Relaxed point defects in SnSrCa2Te4 (P4/mmm)

Each is one defect in a periodic cell, named by the atoms that it adds and removes. Nearby atoms may have rearranged, and its site needn't be the most stable one. Unless it was free, the lattice is the bulk crystal's, which may come from another functional.

Sr in place of one Te atom (Ca12Sn6Sr7Te23, charge -5, atomic moments summing to 0.5 μB), loosely relaxed in r2SCAN+rVV10:
48
Lattice="6.4385 -6.4385 6.4472 6.4385 -6.4385 -6.4472 6.4385 12.8769 0" pbc="T T T"
Sn 12.845 6.442 -3.9
Ca 9.615 -6.462 -3.498
Ca 6.41 -3.263 -3.478
Ca 12.893 3.26 -3.469
Te 9.706 -3.181 -3.399
Te 6.383 0.013 -3.399
Ca 9.651 -0.007 -3.407
Te 12.916 -0.018 -3.402
Te 9.605 3.158 -3.381
Ca 9.687 6.454 -3.432
Sr 6.499 -6.448 -0.793
Sn 12.887 -6.404 -0.455
Sn 6.407 -0.019 -0.479
Sn 12.863 0.026 -0.481
Sn 6.474 6.424 -0.416
Te 9.815 -6.447 -0.283
Te 6.46 -3.146 -0.265
Te 12.904 3.144 -0.255
Te 9.552 6.422 -0.252
Te 12.91 -9.351 -0.172
Sr 9.657 -3.236 -0.167
Te 12.893 -3.124 -0.205
Te 3.436 -0.02 -0.174
Te 9.642 -0.005 -0.201
Te 6.456 3.123 -0.197
Sr 3.214 3.184 -0.164
Sr 9.701 3.229 -0.15
Te 6.467 9.374 -0.158
Sr 9.714 -9.697 -0.143
Sr 3.241 -3.238 -0.142
Sr 16.162 -3.157 -0.146
Te 15.783 0.008 -0.068
Sn 6.456 -6.443 2.16
Ca 12.872 -3.208 3.039
Ca 9.656 -0.005 3.047
Ca 6.445 3.207 3.039
Ca 9.421 -6.449 3.062
Ca 6.422 -3.497 3.102
Te 3.25 -3.243 3.078
Te 9.674 -3.206 3.056
Te 6.453 -0.041 3.068
Te 12.848 0.032 3.104
Te 9.635 3.197 3.076
Te 16.051 3.255 3.08
Ca 12.871 3.478 3.105
Ca 9.935 6.445 3.15
Te 12.691 6.46 4.906
Te 9.686 0.01 6.266

Ca in place of one Te atom (Ca13Sn6Sr6Te23, charge +2), loosely relaxed in r2SCAN+rVV10:
48
Lattice="6.4385 -6.4385 6.4472 6.4385 -6.4385 -6.4472 6.4385 12.8769 0" pbc="T T T"
Te 9.72 0.031 -6.412
Ca 12.023 5.659 -4.341
Te 12.917 -0.277 -3.271
Ca 9.658 -6.442 -3.175
Te 9.625 -3.257 -3.221
Te 3.229 -3.222 -3.157
Ca 6.463 -3.066 -3.196
Ca 9.694 -0.03 -3.228
Te 6.515 0.087 -3.161
Te 16.088 3.199 -3.155
Te 9.855 3.456 -3.196
Ca 13.011 2.688 -2.978
Ca 9.073 6.591 -2.919
Sn 12.909 6.387 -0.519
Sn 12.873 -6.393 -0.234
Sn 6.569 -0.047 -0.24
Te 12.924 -9.567 -0.008
Te 9.742 -6.421 -0.013
Sr 9.66 -3.2 0.011
Te 12.885 -3.196 0.036
Sr 16.085 -3.226 0.004
Te 6.449 -3.138 -0.043
Te 9.675 0.036 -0.033
Te 3.329 0.052 -0.023
Sr 3.282 3.274 0.004
Te 6.496 3.287 -0.018
Sr 9.705 3.264 0.041
Sr 9.698 -9.625 0.07
Sr 3.24 -3.176 0.073
Te 12.927 3.27 0.07
Te 9.76 6.487 0.083
Sn 12.879 -0.039 0.248
Te 16.093 0.032 0.193
Sn 6.443 6.358 0.247
Te 6.46 9.754 0.195
Te 6.525 -6.385 3.031
Ca 9.725 -6.399 3.201
Ca 6.448 -3.21 3.195
Te 9.642 -3.201 3.232
Ca 12.841 -3.166 3.238
Ca 9.484 0.008 3.233
Te 12.569 0.056 3.162
Ca 6.427 3.08 3.217
Te 6.344 -0.052 3.303
Te 9.656 3.234 3.26
Ca 12.837 3.285 3.286
Ca 9.718 6.403 3.291
Sn 6.813 -6.125 5.993

Ca in place of one Te atom (Ca13Sn6Sr6Te23, charge +4), loosely relaxed in r2SCAN+rVV10:
48
Lattice="6.4385 -6.4385 6.4472 6.4385 -6.4385 -6.4472 6.4385 12.8769 0" pbc="T T T"
Ca 7.944 -6.951 -4.492
Te 6.432 0.109 -3.381
Te 9.2 -4.194 -3.255
Ca 6.327 -2.962 -3.28
Te 9.496 -9.444 -3.22
Ca 9.595 0.138 -3.238
Te 9.662 3.306 -3.197
Ca 9.455 6.437 -3.183
Te 9.668 9.568 -3.226
Te 12.744 -0.292 -3.063
Ca 12.76 2.756 -3.143
Ca 10.729 -6.732 -2.178
Sn 12.455 -12.341 -0.318
Te 12.689 -9.417 -0.206
Te 3.529 -0.045 -0.152
Sr 9.637 -3.266 -0.059
Te 6.423 -3.227 -0.077
Te 9.728 -0.035 -0.08
Sn 12.704 0.157 -0.14
Sn 6.418 6.597 -0.082
Te 15.901 -6.451 0.047
Sr 16.114 -3.222 0.019
Te 12.871 -3.148 0.009
Te 16.045 0.039 -0.028
Sr 3.097 3.165 0.027
Sr 9.551 3.197 0.038
Te 12.751 3.222 -0.019
Sr 15.917 3.215 0.046
Te 9.45 6.426 0.033
Sr 9.689 9.6 -0.042
Sn 6.494 0.261 0.063
Te 6.33 3.319 0.069
Sn 6.32 -6.222 0.204
Sn 12.951 -6.09 0.229
Te 6.469 9.895 0.193
Te 9.271 -6.458 0.342
Te 6.843 -0.084 2.895
Ca 6.553 -3.217 3.068
Te 9.685 -3.25 3.217
Ca 9.833 -0.047 3.223
Ca 6.548 3.031 3.231
Ca 9.519 6.351 3.223
Ca 9.649 -6.429 3.305
Ca 12.842 -3.145 3.261
Te 9.717 3.189 3.257
Ca 12.873 3.213 3.289
Te 12.771 6.459 3.264
Te 12.882 0.052 3.419

Ca in place of one Te atom (Ca13Sn6Sr6Te23, charge -2, atomic moments summing to 0.9 μB), loosely relaxed in r2SCAN+rVV10:
48
Lattice="6.4385 -6.4385 6.4472 6.4385 -6.4385 -6.4472 6.4385 12.8769 0" pbc="T T T"
Sn 12.886 6.421 -4.06
Ca 9.653 -6.438 -3.466
Ca 6.446 -3.273 -3.482
Ca 12.878 3.237 -3.459
Te 9.709 -3.187 -3.371
Te 6.402 -0.011 -3.371
Ca 9.634 -0.008 -3.352
Te 9.612 3.174 -3.351
Ca 9.722 6.423 -3.441
Te 12.862 -0.003 -3.34
Ca 6.605 -6.547 -1.173
Sn 12.858 -6.447 -0.395
Sn 6.387 -0.01 -0.447
Sn 12.891 -0.002 -0.409
Sn 6.428 6.445 -0.378
Te 6.458 -3.228 -0.262
Te 12.898 -9.412 -0.177
Sr 9.666 -3.207 -0.151
Te 12.892 -3.116 -0.171
Te 3.349 -0.018 -0.166
Te 6.443 3.111 -0.178
Te 12.899 3.264 -0.188
Te 6.463 9.394 -0.161
Sr 9.698 -9.689 -0.112
Te 9.663 -6.436 -0.107
Sr 3.229 -3.214 -0.118
Sr 16.14 -3.193 -0.119
Te 9.615 -0.003 -0.143
Te 15.886 0.004 -0.136
Sr 3.215 3.178 -0.132
Sr 9.676 3.199 -0.135
Te 9.788 6.429 -0.043
Sn 6.201 -6.096 1.684
Te 3.265 -3.25 3.108
Te 9.633 -3.25 3.079
Ca 12.866 -3.232 3.067
Te 6.462 0.018 3.12
Ca 9.675 -0.006 3.07
Te 12.881 -0.005 3.141
Ca 6.451 3.229 3.067
Te 9.667 3.225 3.09
Te 16.056 3.227 3.1
Ca 12.883 3.28 3.107
Ca 9.622 -6.476 3.16
Ca 6.431 -3.189 3.152
Ca 9.591 6.441 3.235
Te 12.878 6.288 4.341
Te 9.701 -0.011 6.28

Ca in place of one Te atom (Ca13Sn6Sr6Te23, charge -4), loosely relaxed in r2SCAN+rVV10:
48
Lattice="6.4385 -6.4385 6.4472 6.4385 -6.4385 -6.4472 6.4385 12.8769 0" pbc="T T T"
Sn 8.111 -0.636 -5.443
Ca 6.475 -3.299 -3.354
Ca 9.487 -6.609 -3.288
Ca 12.834 3.171 -3.251
Ca 9.643 6.283 -3.321
Te 12.866 -0.091 -3.239
Te 9.614 3.057 -3.242
Te 12.791 6.326 -3.202
Te 9.577 9.483 -3.211
Te 9.743 -3.486 -3.118
Ca 9.708 -0.201 -3.023
Te 6.163 -0.06 -3.037
Ca 12.221 -6.224 -0.428
Te 12.789 -3.178 -0.057
Sn 6.174 -0.062 -0.062
Sr 9.845 -9.826 0.014
Sn 12.969 -9.289 0.006
Te 9.347 -6.57 0.012
Sr 15.962 -3.702 -0.005
Te 6.358 -3.348 0.007
Sr 9.537 -3.325 0.022
Te 16.097 -0.258 -0.028
Te 3.131 -0.16 0.012
Te 9.628 -0.133 -0.026
Sr 3.23 3.046 0.038
Te 6.497 3.032 -0.02
Sr 9.707 3.062 -0.029
Te 12.936 3.145 -0.009
Te 9.723 6.303 -0.037
Sn 12.772 6.387 0.006
Te 6.385 9.414 0.025
Sr 9.595 9.537 -0.006
Sn 13.072 -0.018 0.082
Sn 6.659 6.39 0.301
Ca 9.537 -0.178 2.973
Te 12.866 -0.133 2.98
Te 6.335 -0.09 3.07
Te 9.634 -3.409 3.187
Ca 12.817 -3.361 3.175
Ca 6.424 3.108 3.161
Te 9.612 3.096 3.193
Ca 12.834 3.102 3.233
Te 9.588 9.491 3.218
Ca 9.486 -6.599 3.259
Ca 9.683 6.29 3.261
Te 12.791 6.304 3.259
Ca 6.429 -3.337 3.359
Te 10.39 -0.265 5.757

Ca in place of one Te atom (Ca13Sn6Sr6Te23, charge +3, atomic moments summing to 0.3 μB), loosely relaxed in r2SCAN+rVV10:
48
Lattice="6.4385 -6.4385 6.4472 6.4385 -6.4385 -6.4472 6.4385 12.8769 0" pbc="T T T"
Ca 11.931 5.547 -4.547
Te 12.897 -0.289 -3.287
Ca 9.745 -6.449 -3.177
Te 9.604 -3.288 -3.221
Te 3.251 -3.213 -3.155
Ca 6.458 -2.983 -3.175
Ca 9.694 -0.055 -3.234
Te 16.072 3.221 -3.153
Te 9.9 3.496 -3.202
Te 6.526 0.139 -3.141
Ca 13.014 2.659 -2.939
Ca 9.08 6.614 -2.916
Sn 6.477 -6.452 -0.278
Sn 12.91 -6.356 -0.209
Sn 6.588 0.015 -0.229
Te 12.933 -9.594 0.005
Te 9.754 -6.421 -0.017
Sr 16.048 -3.259 -0.017
Sr 9.65 -3.198 0.01
Te 12.866 -3.197 0.043
Te 6.443 -3.147 -0.025
Te 9.66 0.039 -0.047
Te 3.319 0.051 -0.032
Te 6.505 3.247 -0.013
Sr 3.296 3.27 0.003
Sr 9.705 3.261 0.041
Te 3.284 6.456 0.032
Sr 9.699 -9.632 0.075
Sr 3.229 -3.176 0.077
Te 16.033 0.026 0.138
Te 12.923 3.284 0.105
Te 9.751 6.487 0.093
Sn 12.855 -0.045 0.249
Sn 6.435 6.343 0.248
Te 6.444 9.649 0.18
Te 6.515 -6.388 3.025
Te 12.583 0.062 3.148
Ca 9.749 -6.387 3.182
Ca 6.445 -3.191 3.185
Te 9.631 -3.206 3.23
Ca 12.819 -3.142 3.246
Ca 9.517 0.004 3.223
Ca 6.43 3.079 3.219
Te 6.397 -0.048 3.315
Te 9.657 3.232 3.253
Ca 12.833 3.271 3.298
Ca 9.688 6.398 3.279
Sn 6.866 -6.052 5.939

Ca in place of one Te atom (Ca13Sn6Sr6Te23, charge -1, atomic moments summing to 0.5 μB), loosely relaxed in r2SCAN+rVV10:
48
Lattice="6.4385 -6.4385 6.4472 6.4385 -6.4385 -6.4472 6.4385 12.8769 0" pbc="T T T"
Sn 6.466 -6.449 -4.259
Ca 9.686 -6.436 -3.495
Ca 6.451 -3.269 -3.455
Ca 12.887 3.23 -3.466
Ca 9.738 6.423 -3.47
Te 9.7 -3.196 -3.332
Te 6.427 -0.038 -3.291
Ca 9.645 -0.009 -3.313
Te 12.858 0.012 -3.306
Te 9.636 3.185 -3.334
Ca 6.649 -6.495 -1.444
Sn 12.85 -6.445 -0.385
Sn 12.892 -0.015 -0.367
Sn 6.354 0.07 -0.359
Sn 6.387 6.498 -0.385
Te 3.285 -0.013 -0.176
Te 6.444 9.447 -0.156
Sr 9.694 -9.687 -0.093
Te 12.888 -9.398 -0.135
Te 9.631 -6.438 -0.106
Te 6.433 -3.447 -0.067
Sr 3.208 -3.205 -0.095
Sr 9.658 -3.205 -0.117
Sr 16.111 -3.185 -0.103
Te 12.873 -3.072 -0.142
Te 9.587 -0.012 -0.116
Te 15.887 0.009 -0.142
Te 6.443 3.086 -0.143
Sr 3.208 3.185 -0.101
Sr 9.673 3.18 -0.122
Te 12.89 3.393 -0.119
Te 9.77 6.424 -0.041
Sn 12.687 6.494 1.325
Ca 12.884 -3.259 3.095
Te 3.276 -3.247 3.128
Te 9.661 -3.238 3.11
Te 6.475 0.034 3.14
Ca 9.687 -0.005 3.084
Te 12.901 -0.037 3.146
Te 9.683 3.228 3.109
Te 16.065 3.232 3.131
Ca 6.452 3.251 3.103
Ca 9.684 -6.455 3.164
Ca 6.456 -3.137 3.199
Ca 12.888 3.145 3.162
Ca 9.574 6.444 3.224
Te 12.847 6.459 4.018
Te 9.684 -0.001 6.303

Ca in place of one Te atom (Ca13Sn6Sr6Te23, charge -3, atomic moments summing to 0.4 μB), loosely relaxed in r2SCAN+rVV10:
48
Lattice="6.4385 -6.4385 6.4472 6.4385 -6.4385 -6.4472 6.4385 12.8769 0" pbc="T T T"
Sn 7.906 -1.041 -5.277
Ca 9.522 -6.61 -3.278
Ca 6.417 -3.381 -3.278
Te 12.882 -0.094 -3.301
Te 9.614 3.049 -3.273
Ca 12.853 3.161 -3.27
Ca 9.651 6.297 -3.307
Te 12.805 6.313 -3.218
Te 9.581 9.498 -3.218
Te 9.782 -3.494 -3.144
Ca 9.715 -0.166 -3.091
Te 6.114 -0.021 -2.993
Ca 12.28 -6.225 -0.417
Sn 12.911 -9.488 -0.03
Te 9.381 -6.565 0.009
Sr 16.076 -3.457 -0.045
Te 6.386 -3.349 -0.012
Sr 9.58 -3.311 -0.001
Te 12.852 -3.228 -0.036
Te 3.143 -0.179 0.029
Te 16.087 -0.178 -0.027
Sn 6.196 -0.051 -0.029
Te 9.647 -0.123 -0.043
Sr 3.274 2.978 -0.026
Te 6.485 3.056 -0.03
Sr 9.692 3.064 -0.047
Te 12.918 3.133 -0.024
Sr 16.195 3.07 0.008
Te 9.699 6.287 -0.037
Sn 12.762 6.395 -0.006
Te 6.427 9.454 0.001
Sr 9.625 9.515 -0.005
Sn 13.05 -0.01 0.115
Sn 6.592 6.446 0.215
Ca 9.612 -0.157 3.021
Te 12.862 -0.114 3.022
Te 6.397 -0.092 3.102
Te 9.639 -3.372 3.175
Ca 12.822 -3.331 3.188
Ca 6.449 3.115 3.158
Te 9.632 3.105 3.168
Ca 12.84 3.129 3.216
Ca 9.679 6.309 3.236
Te 12.789 6.314 3.237
Te 9.608 9.507 3.219
Ca 9.463 -6.585 3.268
Ca 6.43 -3.353 3.282
Te 10.191 -0.163 5.962

Sn in place of one Te atom (Ca12Sn7Sr6Te23, charge -2), loosely relaxed in r2SCAN+rVV10:
48
Lattice="6.4385 -6.4385 6.4472 6.4385 -6.4385 -6.4472 6.4385 12.8769 0" pbc="T T T"
Sn 6.446 -6.005 -6.148
Ca 6.437 -3.215 -3.323
Te 12.874 0.019 -3.322
Te 9.656 3.226 -3.256
Ca 12.875 3.238 -3.278
Te 6.435 -6.429 -3.233
Ca 9.664 -6.432 -3.237
Te 9.685 -3.213 -3.249
Te 6.44 0.005 -3.238
Ca 9.649 -0.003 -3.249
Ca 9.661 6.452 -3.245
Sn 12.875 -9.681 -0.094
Sr 9.671 -9.654 -0.037
Te 9.629 -6.428 0.003
Te 6.441 -3.22 -0.04
Sr 9.664 -3.212 -0.038
Sr 16.098 -3.224 -0.035
Te 12.887 -3.112 -0.031
Te 3.26 -0.012 0.005
Te 9.677 0.008 -0.011
Te 16.078 -0.012 -0.002
Sr 3.207 3.212 -0.039
Te 6.45 3.161 -0.035
Sr 9.657 3.219 -0.036
Te 12.864 3.272 -0.035
Te 3.25 6.44 -0.006
Te 9.654 6.428 -0.007
Te 6.433 9.535 -0.033
Sr 9.654 9.649 -0.037
Sn 6.484 -6.47 0.177
Sn 12.907 -0.082 0.197
Sn 6.413 0.012 0.171
Sn 6.424 6.501 0.195
Sn 12.89 -6.926 0.289
Te 6.435 0.035 3.111
Te 12.873 -0.006 3.124
Te 12.877 6.421 3.122
Ca 9.653 -6.434 3.209
Ca 6.438 -3.211 3.185
Te 9.688 -3.213 3.174
Ca 12.876 -3.228 3.171
Ca 9.642 -0.003 3.198
Ca 6.438 3.223 3.184
Te 9.656 3.226 3.189
Ca 12.874 3.227 3.185
Te 16.066 3.223 3.2
Ca 9.67 6.455 3.199
Te 9.626 9.665 3.175
